Relaxed structures from a DFT study of these cases:
- solid Ti(C8H9)(C7H7) (C8H9 has SMILES C=CCc1ccc[cH-]1, C7H7 has SMILES C1=CC=C[CH-]C=C1); molecular crystal, 4 formula units per primitive cell, hypothetical packing copied from the Zr analogue, an ordered model of a disordered crystal
- gaseous Ti(C8H9)(C7H7) (C8H9 has SMILES C=CCc1ccc[cH-]1, C7H7 has SMILES C1=CC=C[CH-]C=C1); 4 formula units per primitive cell, hypothetical packing copied from the Zr analogue, an ordered model of a disordered crystal

They can include metastable forms, forms that only their symmetry keeps from distorting, and reference structures, such as a clean host or a free molecule. Many lattices were held, and may come from another functional.

A free molecule (15 C, 16 H and 1 Ti atoms), relaxed in rev-vdW-DF2:
32
pbc="F F F"
H 3.327 -2.276 2.01
H 2.346 -3.135 0.681
H 1.293 -1.25 2.884
H -0.711 -2.744 2.18
H -0.058 -2.772 0.537
H -1.472 2.731 -2.468
H -1.422 0.533 -3.341
H -0.081 3.695 -0.815
H 0.031 -1.247 -2.775
H 1.705 2.697 0.376
H 1.793 -1.263 -1.189
H 2.53 0.483 0.21
H -2.023 2.257 1.516
H -3.408 0.84 -0.326
H -0.102 0.661 2.524
H -2.33 -1.638 -0.447
C 2.358 -2.464 1.545
C 1.237 -1.909 2.01
C -0.132 -2.148 1.444
C -0.619 2.123 -2.159
C -0.588 0.797 -2.688
C 0.22 2.705 -1.161
C 0.287 -0.277 -2.346
C 1.299 2.104 -0.445
C 1.351 -0.287 -1.392
C 1.801 0.772 -0.549
C -1.856 1.216 1.249
C -2.584 0.471 0.28
C -0.839 0.369 1.78
C -2.014 -0.832 0.214
C -0.933 -0.905 1.144
Ti -0.405 0.693 -0.485

A free molecule (15 C, 16 H and 1 Ti atoms, net moment 2 μB), relaxed in rev-vdW-DF2:
32
pbc="F F F"
H 3.309 -2.302 1.537
H 2.073 -3.368 0.639
H 1.494 -1.035 2.574
H -0.619 -2.571 2.596
H -0.304 -2.924 0.891
H -1.374 2.773 -2.525
H -1.307 0.588 -3.401
H -0.076 3.7 -0.771
H 0.221 -1.166 -2.894
H 1.805 2.76 0.321
H 1.98 -1.169 -1.323
H 2.64 0.556 0.159
H -2.199 2.202 1.513
H -3.469 0.694 -0.343
H -0.293 0.677 2.662
H -2.337 -1.763 -0.327
C 2.264 -2.54 1.328
C 1.263 -1.857 1.887
C -0.196 -2.144 1.663
C -0.55 2.145 -2.172
C -0.522 0.843 -2.685
C 0.216 2.701 -1.1
C 0.41 -0.22 -2.379
C 1.359 2.14 -0.463
C 1.455 -0.219 -1.458
C 1.851 0.826 -0.546
C -1.979 1.165 1.267
C -2.647 0.373 0.294
C -0.971 0.358 1.871
C -2.052 -0.921 0.303
C -1.019 -0.939 1.282
Ti -0.427 0.636 -0.399

The crystal (Ti(C8H9)(C7H7)), relaxed in rev-vdW-DF2 with the lattice free:
{"group": "P2_1/c", "cell": {"a": 13.564, "b": 7.81, "c": 11.146, "beta": 101.54}, "sites": [["C", "4e", 0.0149, 0.2165, 0.1561], ["C", "4e", 0.094, 0.1885, 0.1039], ["C", "4e", 0.1088, 0.2299, 0.487], ["C", "4e", 0.1863, 0.7163, 0.1437], ["C", "4e", 0.2104, 0.5894, 0.2373], ["C", "4e", 0.2145, 0.1732, 0.4838], ["C", "4e", 0.2403, 0.0484, 0.4016], ["C", "4e", 0.2531, 0.6859, 0.5862], ["C", "4e", 0.3066, 0.242, 0.5517], ["C", "4e", 0.3073, 0.5313, 0.2985], ["C", "4e", 0.347, 0.0415, 0.4171], ["C", "4e", 0.3606, 0.6882, 0.6102], ["C", "4e", 0.3882, 0.1614, 0.5102], ["C", "4e", 0.4039, 0.5869, 0.2816], ["C", "4e", 0.4277, 0.7111, 0.1977], ["H", "4e", 0.0065, 0.1487, 0.2391], ["H", "4e", 0.045, 0.6935, 0.8824], ["H", "4e", 0.0563, 0.1212, 0.4631], ["H", "4e", 0.0869, 0.1745, 0.9125], ["H", "4e", 0.1067, 0.727, 0.1009], ["H", "4e", 0.147, 0.5138, 0.2548], ["H", "4e", 0.1511, 0.0952, 0.1452], ["H", "4e", 0.1877, 0.5317, 0.8389], ["H", "4e", 0.2175, 0.6152, 0.5042], ["H", "4e", 0.3074, 0.0812, 0.8568], ["H", "4e", 0.3139, 0.1619, 0.1238], ["H", "4e", 0.3886, 0.5439, 0.8679], ["H", "4e", 0.3947, 0.6186, 0.5437], ["H", "4e", 0.4677, 0.5112, 0.3288], ["H", "4e", 0.4678, 0.1854, 0.546], ["H", "4e", 0.4931, 0.2161, 0.3093], ["Ti", "4e", 0.3048, 0.5461, 0.1001]]}

A free molecule (15 C, 16 H and 1 Ti atoms), relaxed in rev-vdW-DF2:
32
pbc="F F F"
H -2.827 3.184 2.303
H -1.3 3.178 3.37
H -1.574 2.155 0.47
H 0.794 2.391 2.453
H 0.94 2.563 0.696
H -0.81 -3.477 -1.386
H 1.391 -3.068 -2.152
H -2.527 -1.913 -0.927
H 2.423 -0.997 -2.639
H -2.468 0.44 -1.125
H 1.506 1.18 -2.49
H -0.671 1.821 -1.823
H 0.08 -2.737 1.747
H 2.557 -2.172 0.817
H -1.232 -0.394 2.093
H 2.761 0.514 0.581
C -1.768 2.943 2.41
C -1.072 2.39 1.415
C 0.384 2.032 1.491
C -0.6 -2.448 -1.683
C 0.728 -2.201 -2.144
C -1.636 -1.506 -1.407
C 1.35 -0.951 -2.442
C -1.597 -0.084 -1.523
C 0.799 0.361 -2.349
C -0.514 0.747 -1.94
C 0.486 -1.744 1.568
C 1.789 -1.447 1.078
C -0.207 -0.512 1.745
C 1.894 -0.033 0.949
C 0.662 0.554 1.368
Ti 0.258 -0.769 -0.526
